Relaxed structures: Ia-3 Lu2O3(110) on Fm-3m HfO2(110)

1 cell of Lu2O3(110) on 4 of HfO2(110), with [1-11] along [1-1-1]; the film is strained by −1.6% and −1.6% in the plane and +1.6% along its normal. The learned potential PET-MAD placed the film on the substrate, for up to three pairs of terminations. DFT then relaxed up to 6 Å on each side of the interface, with the rest of the substrate held and the rest of the film rigid, and the same atoms of each slab alone.

The strained slab of Ia-3 Lu2O3(110) alone (40 Lu and 60 O atoms), relaxed in r2SCAN+rVV10:
100
Lattice="7.1247 5.0379 0 -7.1247 5.0379 0 0 0 30.24" pbc="T T F"
O -3.666 3.923 6.733
O 0.104 8.78 6.661
O -0.15 1.669 6.913
Lu -2.093 2.518 6.859
O 3.712 3.193 6.875
Lu 1.759 7.551 7.049
Lu 1.78 2.528 7.094
O 0.19 6.091 7.241
Lu -1.477 7.532 7.249
O 3.55 6.248 7.293
Lu -6.936 5.047 8.347
O 1.558 3.885 8.613
O -5.066 6.23 8.636
O -1.709 3.432 8.659
Lu 3.584 4.66 8.685
Lu -3.567 4.678 8.75
O -2.086 6.206 8.907
O 1.684 8.511 8.924
O -1.537 8.924 8.892
Lu -0.23 5.033 9.016
O -0.162 1.013 10.341
O 3.624 6.192 10.261
Lu 1.544 2.454 10.375
O 0.162 6.529 10.533
Lu -1.787 2.467 10.615
Lu -1.775 7.527 10.608
O 3.413 3.465 10.66
O -3.41 3.94 10.835
Lu 2.011 7.539 10.849
O -0.055 3.775 10.928
Lu 3.784 4.997 12.173
O 1.885 1.523 12.279
O -2.005 6.103 12.266
O -1.458 8.822 12.331
Lu 0.001 0.313 12.43
Lu 0.003 5.31 12.428
O 1.454 8.824 12.531
O -1.886 1.533 12.578
O 2.013 6.104 12.591
Lu -3.781 4.989 12.684
O 0.047 3.779 13.944
O 3.4 3.942 14.029
Lu -1.999 7.536 14.011
O -3.405 3.467 14.193
Lu 1.779 2.476 14.265
O -0.163 6.521 14.344
Lu 1.781 7.511 14.268
O 0.161 1.007 14.503
Lu -1.567 2.451 14.523
O -3.618 6.208 14.588
Lu 0.216 4.996 15.849
O 1.549 8.92 15.943
O 2.105 6.197 16.004
O -1.681 8.457 15.957
Lu 3.559 4.635 16.104
Lu -3.569 4.68 16.107
O 5.015 6.204 16.205
O 1.674 3.423 16.255
O -1.559 3.884 16.267
Lu 6.902 4.993 16.36
O -3.513 6.215 17.62
O -0.152 6.043 17.71
Lu 1.568 7.484 17.688
O 0.156 1.475 17.868
Lu -1.783 2.477 17.943
Lu -1.78 7.512 17.944
O -3.724 3.477 18.02
Lu 1.993 2.504 18.198
O 3.715 3.941 18.177
O -0.051 8.81 18.266
Lu -3.34 5.02 19.55
O 5.121 6.076 19.616
O 1.9 6.553 19.631
O -1.457 3.787 19.69
Lu 0.02 0.262 19.804
Lu -0.003 5.356 19.782
O 1.459 3.784 19.897
Lu 3.331 4.97 20.028
O -5.115 6.125 19.97
O -1.879 6.606 19.986
O 0.085 8.786 21.342
Lu -1.975 2.478 21.377
O -3.717 3.913 21.366
O 3.701 3.469 21.62
O -0.165 1.435 21.709
Lu 1.79 7.476 21.684
Lu 1.73 2.47 21.782
O 0.156 5.976 21.873
O 3.526 6.191 21.979
Lu -1.575 7.475 22.048
Lu -6.82 4.879 23.18
O -1.67 3.38 23.297
O -5.03 6.072 23.251
Lu -3.568 4.592 23.388
Lu 3.585 4.663 23.356
O 1.621 3.966 23.499
Lu -0.299 4.867 23.592
O -2.017 6.103 23.598
O 1.764 8.372 23.626
O 5.539 4.08 23.664

The interface (44 Hf, 40 Lu and 148 O atoms), relaxed in r2SCAN+rVV10:
232
Lattice="7.1247 5.0379 0 -7.1247 5.0379 0 0 0 50.4" pbc="T T F"
O -5.343 3.824 6.844
O -1.781 3.824 6.844
O 1.782 3.824 6.844
O 5.344 3.824 6.844
O -5.343 6.25 6.847
O -1.781 6.25 6.847
O 1.782 6.25 6.847
O 5.344 6.25 6.847
Hf -3.561 5.034 7.101
Hf 0.001 5.034 7.101
Hf 3.563 5.034 7.101
Hf 0.001 10.072 7.101
Hf -1.779 2.517 8.499
Hf 1.783 2.517 8.499
Hf -1.779 7.555 8.499
Hf 1.783 7.555 8.499
O 0.001 1.262 8.671
O -3.56 3.763 8.67
O 0.002 3.763 8.67
O 3.564 3.763 8.67
O -3.561 6.3 8.671
O 0.001 6.3 8.671
O 3.563 6.3 8.671
O 0.002 8.801 8.67
Hf -0.001 0 10.523
O -1.78 1.263 10.451
O 1.782 1.262 10.451
O -5.343 3.783 10.451
O -1.781 3.783 10.451
O 1.782 3.783 10.451
O 5.344 3.783 10.451
Hf -3.563 5.038 10.523
Hf -0.001 5.038 10.523
Hf 3.561 5.038 10.523
O -1.78 6.3 10.451
O 1.782 6.3 10.451
O 0 1.26 12.236
Hf -1.781 2.519 12.236
Hf 1.781 2.519 12.236
O -3.562 3.779 12.236
O 0 3.779 12.236
O 3.562 3.779 12.236
O -3.562 6.297 12.236
O 0 6.297 12.236
O 3.562 6.297 12.236
Hf -1.781 7.557 12.236
Hf 1.781 7.557 12.236
O 0 8.816 12.236
Hf 0 0 14.018
O -1.781 1.259 14.018
O 1.781 1.259 14.018
O -5.344 3.778 14.018
O -1.781 3.779 14.018
O 1.781 3.779 14.018
O 5.344 3.778 14.018
Hf -3.562 5.038 14.018
Hf 0 5.038 14.018
Hf 3.562 5.038 14.018
O -1.781 6.297 14.018
O 1.781 6.297 14.018
O 0 1.26 15.799
Hf -1.781 2.519 15.799
Hf 1.781 2.519 15.799
O -3.562 3.779 15.799
O 0 3.779 15.799
O 3.562 3.779 15.799
O -3.562 6.297 15.799
O 0 6.297 15.799
O 3.562 6.297 15.799
Hf -1.781 7.557 15.799
Hf 1.781 7.557 15.799
O 0 8.816 15.799
Hf 0 0 17.58
O -1.781 1.259 17.58
O 1.781 1.259 17.58
O -5.344 3.778 17.58
O -1.781 3.779 17.58
O 1.781 3.779 17.58
O 5.344 3.778 17.58
Hf -3.562 5.038 17.58
Hf 0 5.038 17.58
Hf 3.562 5.038 17.58
O -1.781 6.297 17.58
O 1.781 6.297 17.58
O 0 1.26 19.361
Hf -1.781 2.519 19.361
Hf 1.781 2.519 19.361
O -3.562 3.779 19.361
O 0 3.779 19.361
O 3.562 3.779 19.361
O -3.562 6.297 19.361
O 0 6.297 19.361
O 3.562 6.297 19.361
Hf -1.781 7.557 19.361
Hf 1.781 7.557 19.361
O 0 8.816 19.361
Hf -0.037 0.025 21.11
O -1.8 1.421 21.101
O -5.376 3.949 21.127
O 1.792 3.946 21.142
Hf 3.593 5.068 21.123
O 1.836 1.426 21.193
O -1.755 3.944 21.244
O 5.344 3.932 21.154
Hf -3.579 5.07 21.176
Hf 0.027 5.082 21.164
O -1.797 6.466 21.166
O 1.766 6.465 21.171
O -0.067 1.176 22.852
O 3.615 6.193 22.895
Hf 1.735 7.552 22.948
Hf 1.834 2.513 22.977
Hf -1.789 2.582 22.955
O -3.677 3.664 22.969
O 3.591 3.666 23
O -3.495 6.16 23.006
O -0.042 6.162 22.953
Hf -1.763 7.46 23.04
O -0.032 8.708 22.985
O 0.143 3.673 23.081
Hf -0.021 0.087 24.598
O 1.682 1.342 24.628
O -1.8 3.882 24.591
Hf 3.589 5.078 24.645
O 1.823 6.333 24.603
O -1.785 1.325 24.657
Hf -3.559 5.031 24.817
Hf 0.028 4.975 24.848
O -1.705 6.288 24.779
O -5.452 3.879 24.924
O 5.34 3.837 25.025
O 1.949 3.877 25.058
O 0.007 0.859 26.53
Lu -1.783 2.288 26.544
O -3.684 6.389 26.482
Lu 1.985 7.474 26.46
O -3.375 3.743 26.612
O -0.217 3.729 26.644
O 3.544 5.937 26.633
Lu -1.766 7.314 26.649
Lu 1.579 2.448 26.672
O 0.163 6.357 26.67
Lu -3.804 5.041 28.247
O -1.71 8.812 28.158
O 1.961 4.048 28.313
O 1.556 8.609 28.256
Lu 0.018 5.003 28.411
Lu -0.026 0.061 28.513
O -1.916 6.038 28.525
O -1.663 1.537 28.649
O 1.712 1.343 28.716
Lu 3.786 5.073 28.667
Lu -1.552 7.563 30.026
O -0.223 3.633 30.103
O -3.483 4.096 30.147
Lu 1.788 2.863 30.244
O 0.319 6.342 30.16
Lu 1.766 7.907 30.299
O 3.79 3.648 30.423
O 3.247 6.357 30.361
Lu -2.016 2.537 30.53
O -0.107 9.123 30.462
O 1.831 1.32 31.784
Lu -0.216 5.077 31.85
O -1.942 6.521 31.869
O 5.503 6.046 32.033
Lu -3.562 5.055 32.105
Lu 3.564 5.052 32.107
O 1.62 4.061 32.183
O 1.944 8.624 32.343
O -1.834 3.749 32.427
Lu -6.908 5.029 32.362
Lu 1.999 2.537 33.688
O 3.888 3.738 33.843
O 0.102 5.998 33.796
O 3.332 6.461 33.782
Lu -1.785 2.221 33.946
Lu -1.783 7.214 33.943
O -0.326 8.783 34.044
O 0.224 1.425 34.107
O -3.667 6.002 34.094
Lu 1.561 7.572 34.2
O 1.631 3.584 35.549
O -1.73 3.756 35.459
Lu 3.351 5.025 35.527
O -5.185 4.054 35.707
Lu 0 0.018 35.783
Lu 0.003 5.053 35.783
O 5.184 6.056 35.859
Lu -3.348 5.083 36.038
O -1.626 6.52 36.016
O 1.732 6.351 36.105
Lu -1.558 2.538 37.366
O 0.325 1.325 37.523
O 3.668 4.102 37.471
O -0.221 8.681 37.458
Lu 1.784 2.892 37.622
Lu 1.787 7.889 37.62
O -3.887 6.365 37.724
O -3.329 3.645 37.783
O -0.103 4.111 37.77
Lu -1.998 7.568 37.876
O 1.829 6.348 39.128
O -1.927 1.502 39.239
Lu 6.904 5.089 39.233
O -1.626 6.043 39.404
O -5.504 4.062 39.539
Lu 3.569 5.045 39.459
Lu -3.569 5.073 39.476
O 1.945 3.562 39.739
Lu 0.23 5.024 39.703
O -1.832 8.768 39.82
Lu 2.009 7.619 41.081
O 0.115 0.996 41.178
O -3.245 3.751 41.18
O -3.802 6.463 41.211
Lu -1.767 2.218 41.355
O 3.476 5.998 41.435
Lu -1.805 7.252 41.434
O -0.269 3.775 41.476
O 0.222 6.471 41.472
Lu 1.609 2.596 41.79
Lu -3.85 5.061 42.884
O 1.611 8.64 42.889
O -1.769 8.821 42.852
Lu 0.015 5.127 43.027
Lu 0.025 0.05 43.08
O 1.927 4.247 43.27
Lu 3.868 5.11 43.266
O -1.918 5.786 43.275
O -1.677 1.495 43.389
O 1.703 1.276 43.473

The strained slab of Ia-3 Lu2O3(110) alone (40 Lu and 60 O atoms), relaxed in r2SCAN+rVV10:
100
Lattice="7.1247 5.0379 0 -7.1247 5.0379 0 0 0 30.24" pbc="T T F"
O 0.006 0.925 6.687
O -3.317 3.676 6.736
O -3.765 6.689 6.672
Lu 2.09 7.487 6.725
Lu -1.766 2.166 6.933
O 0.184 6.58 6.864
O 3.459 6.023 7.02
Lu -1.799 7.239 6.956
Lu 1.471 2.452 7.136
O -0.319 3.636 7.067
Lu -3.775 5.048 8.271
O -1.731 8.783 8.297
O 1.636 8.608 8.416
Lu 0.049 5.062 8.53
O 1.944 4.046 8.576
Lu 7.118 5.037 8.611
O -1.916 6.067 8.673
O 1.684 1.316 8.937
O -1.622 1.451 8.922
Lu 3.77 5.062 8.906
Lu -1.537 7.574 10.24
O -0.229 3.679 10.295
O -3.466 4.148 10.286
O 0.32 6.385 10.367
Lu 1.764 2.873 10.469
Lu 1.792 7.941 10.483
O 3.792 3.639 10.639
O 3.249 6.381 10.571
O -0.1 9.138 10.623
Lu -2.004 2.571 10.721
O 1.834 1.335 11.973
Lu -0.212 5.093 12.04
O -1.938 6.537 12.058
O 5.506 6.062 12.222
Lu -3.559 5.071 12.294
Lu 3.568 5.067 12.296
O 1.624 4.077 12.372
O 1.948 8.64 12.532
O -1.831 3.765 12.616
Lu -6.905 5.045 12.552
Lu 2.003 2.553 13.878
O 3.891 3.754 14.033
O 0.106 6.014 13.986
O 3.335 6.476 13.972
Lu -1.782 2.237 14.136
Lu -1.779 7.23 14.133
O -0.323 8.798 14.234
O 0.228 1.441 14.296
O -3.664 6.018 14.284
Lu 1.564 7.588 14.389
O -1.727 3.772 15.649
O 1.634 3.6 15.739
Lu 3.355 5.04 15.717
O -5.182 4.07 15.897
Lu 0.004 0.034 15.972
Lu 0.007 5.069 15.973
O 5.188 6.072 16.049
Lu -3.345 5.098 16.227
O -1.623 6.536 16.206
O 1.736 6.367 16.294
Lu -1.554 2.554 17.555
O -0.218 8.697 17.648
O 0.328 1.34 17.713
O 3.671 4.118 17.661
Lu 1.788 2.907 17.812
Lu 1.79 7.904 17.809
O -3.884 6.381 17.913
O -3.325 3.661 17.973
O -0.099 4.127 17.96
Lu -1.995 7.583 18.066
O 1.832 6.363 19.317
O -1.924 1.517 19.428
Lu 6.907 5.104 19.422
Lu 3.573 5.061 19.649
O -1.623 6.059 19.594
O -5.5 4.078 19.729
Lu -3.566 5.089 19.665
O 1.949 3.578 19.929
Lu 0.234 5.04 19.893
O 5.297 3.746 20.01
Lu 2.012 7.635 21.27
O 0.119 1.011 21.368
O -3.241 3.766 21.37
O -3.798 6.479 21.4
Lu -1.764 2.234 21.545
O 3.479 6.014 21.625
Lu -1.802 7.268 21.623
O -0.265 3.791 21.665
O 0.226 6.486 21.661
Lu 1.613 2.611 21.979
O 5.36 3.799 23.041
Lu -3.846 5.077 23.074
O 1.614 8.656 23.078
Lu 0.018 5.143 23.216
Lu 0.029 0.065 23.269
O 1.931 4.263 23.46
Lu 3.871 5.126 23.456
O -1.914 5.802 23.464
O -1.673 1.511 23.579
O 1.706 1.292 23.663
